Relaxed surfaces of C4Ta8Se8Rb (R3m)

Miller indices refer to the conventional cell with roughly a = 6.7 Å, c = 34.8 Å. A slab's termination, or an adsorbate's site, needn't be the most stable one. Unless it was free, the lattice is the bulk crystal's, which may come from another functional.

A (0001) slab (8 C, 2 Rb, 16 Se and 16 Ta atoms), relaxed in RPBE with the first 25 atoms held:
42
Lattice="6.7505 0 0 0 11.6922 0 0 0 27.8464" pbc="T T F"
Rb 0 3.906 7.108
Se 3.375 5.849 9.738
Se 0 11.686 9.743
Se 1.701 2.91 9.76
Se 5.049 2.91 9.76
Se 0 5.867 9.762
Se 1.691 8.773 9.755
Se 5.059 8.773 9.755
Se 3.375 11.681 9.755
Ta 3.375 1.949 11.538
Ta 0 7.795 11.538
Ta 0 1.932 11.551
Ta 1.702 4.88 11.551
Ta 5.048 4.88 11.551
Ta 3.375 7.778 11.551
Ta 1.673 10.726 11.551
Ta 5.078 10.726 11.551
C 1.689 0.975 12.689
C 5.061 0.975 12.689
C 0 3.897 12.691
C 3.375 3.896 12.689
C 1.686 6.821 12.689
C 5.064 6.821 12.689
C 0 9.742 12.689
C 3.375 9.743 12.691
Ta 0 0.002 13.833
Ta 3.375 0.028 13.824
Ta 1.708 2.928 13.829
Ta 5.042 2.928 13.829
Ta 3.375 5.844 13.842
Ta 0 5.856 13.836
Ta 1.678 8.747 13.831
Ta 5.072 8.747 13.831
Se 0 1.98 15.612
Se 3.375 1.957 15.641
Se 1.689 4.877 15.628
Se 5.062 4.877 15.628
Se 0 7.789 15.64
Se 3.375 7.786 15.629
Se 1.707 10.706 15.613
Se 5.044 10.706 15.613
Rb 0 0.008 18.256

A (0001) slab with O added as an adsorbate (8 C, 1 O, 2 Rb, 16 Se and 16 Ta atoms), relaxed in RPBE with the first 25 atoms held:
43
Lattice="6.7505 0 0 0 11.6922 0 0 0 27.8464" pbc="T T F"
Rb 0 0.008 7.083
Se 0 1.977 9.731
Se 3.375 1.954 9.703
Se 1.688 4.877 9.724
Se 5.062 4.877 9.724
Se 0 7.792 9.708
Se 3.375 7.789 9.723
Se 1.705 10.706 9.729
Se 5.045 10.706 9.729
Ta 0 0 11.51
Ta 3.375 0.02 11.517
Ta 1.705 2.913 11.517
Ta 5.046 2.913 11.517
Ta 3.375 5.846 11.51
Ta 0 5.866 11.517
Ta 1.671 8.759 11.517
Ta 5.08 8.759 11.517
C 1.689 0.975 12.658
C 5.061 0.975 12.658
C 0 3.897 12.655
C 3.375 3.896 12.658
C 1.686 6.821 12.658
C 5.064 6.821 12.658
C 0 9.742 12.658
C 3.375 9.743 12.655
Ta 0.027 1.91 13.799
Ta 3.349 1.916 13.811
Ta 1.7 4.882 13.789
Ta 5.047 4.911 13.799
Ta 0.002 7.81 13.814
Ta 3.373 7.79 13.805
Ta 1.68 10.721 13.804
Ta 5.07 10.723 13.8
Se 5.061 2.924 15.522
Se 1.697 2.912 15.581
Se 0 5.86 15.589
Se 3.37 5.851 15.608
Se 1.69 8.774 15.6
Se 5.06 8.774 15.599
Se 3.376 11.676 15.603
Se 6.749 11.681 15.608
O 5.082 3.001 17.252
Rb 0.469 3.99 18.49

A (0001) slab with O added as an adsorbate (8 C, 1 O, 2 Rb, 16 Se and 16 Ta atoms), relaxed in RPBE with the first 25 atoms held:
43
Lattice="6.7505 0 0 0 11.6922 0 0 0 27.8464" pbc="T T F"
Rb 0 0.008 7.083
Se 0 1.977 9.731
Se 3.375 1.954 9.703
Se 1.688 4.877 9.724
Se 5.062 4.877 9.724
Se 0 7.792 9.708
Se 3.375 7.789 9.723
Se 1.705 10.706 9.729
Se 5.045 10.706 9.729
Ta 0 0 11.51
Ta 3.375 0.02 11.517
Ta 1.705 2.913 11.517
Ta 5.046 2.913 11.517
Ta 3.375 5.846 11.51
Ta 0 5.866 11.517
Ta 1.671 8.759 11.517
Ta 5.08 8.759 11.517
C 1.689 0.975 12.658
C 5.061 0.975 12.658
C 0 3.897 12.655
C 3.375 3.896 12.658
C 1.686 6.821 12.658
C 5.064 6.821 12.658
C 0 9.742 12.658
C 3.375 9.743 12.655
Ta 0 1.926 13.797
Ta 3.375 1.94 13.807
Ta 1.679 4.856 13.797
Ta 5.072 4.856 13.797
Ta 0 7.824 13.8
Ta 3.375 7.824 13.814
Ta 1.676 10.726 13.803
Ta 5.074 10.726 13.803
Se 1.687 2.909 15.596
Se 5.064 2.909 15.596
Se 3.375 5.817 15.565
Se 0 5.888 15.556
Se 1.685 8.782 15.605
Se 5.065 8.782 15.605
Se 0 11.688 15.605
Se 3.375 11.687 15.597
O 3.375 5.64 17.281
Rb 0 4.416 18.38

A (0001) slab (8 C, 2 Rb, 16 Se and 16 Ta atoms), relaxed in RPBE with the first 25 atoms held:
42
Lattice="6.7505 0 0 0 11.6922 0 0 0 27.8464" pbc="T T F"
Rb 0 0.008 7.083
Se 0 1.977 9.731
Se 3.375 1.954 9.703
Se 1.688 4.877 9.724
Se 5.062 4.877 9.724
Se 0 7.792 9.708
Se 3.375 7.789 9.723
Se 1.705 10.706 9.729
Se 5.045 10.706 9.729
Ta 0 0 11.51
Ta 3.375 0.02 11.517
Ta 1.705 2.913 11.517
Ta 5.046 2.913 11.517
Ta 3.375 5.846 11.51
Ta 0 5.866 11.517
Ta 1.671 8.759 11.517
Ta 5.08 8.759 11.517
C 1.689 0.975 12.658
C 5.061 0.975 12.658
C 0 3.897 12.655
C 3.375 3.896 12.658
C 1.686 6.821 12.658
C 5.064 6.821 12.658
C 0 9.742 12.658
C 3.375 9.743 12.655
Ta 3.376 1.93 13.801
Ta 6.75 1.925 13.792
Ta 1.704 4.88 13.795
Ta 5.046 4.878 13.795
Ta 0.001 7.816 13.81
Ta 3.375 7.791 13.804
Ta 1.68 10.723 13.801
Ta 5.071 10.723 13.802
Se 1.702 2.907 15.58
Se 5.048 2.907 15.584
Se 3.375 5.849 15.607
Se 0 5.87 15.579
Se 1.691 8.776 15.599
Se 5.06 8.777 15.598
Se 0 11.686 15.605
Se 3.375 11.68 15.596
Rb 0.017 3.915 18.237
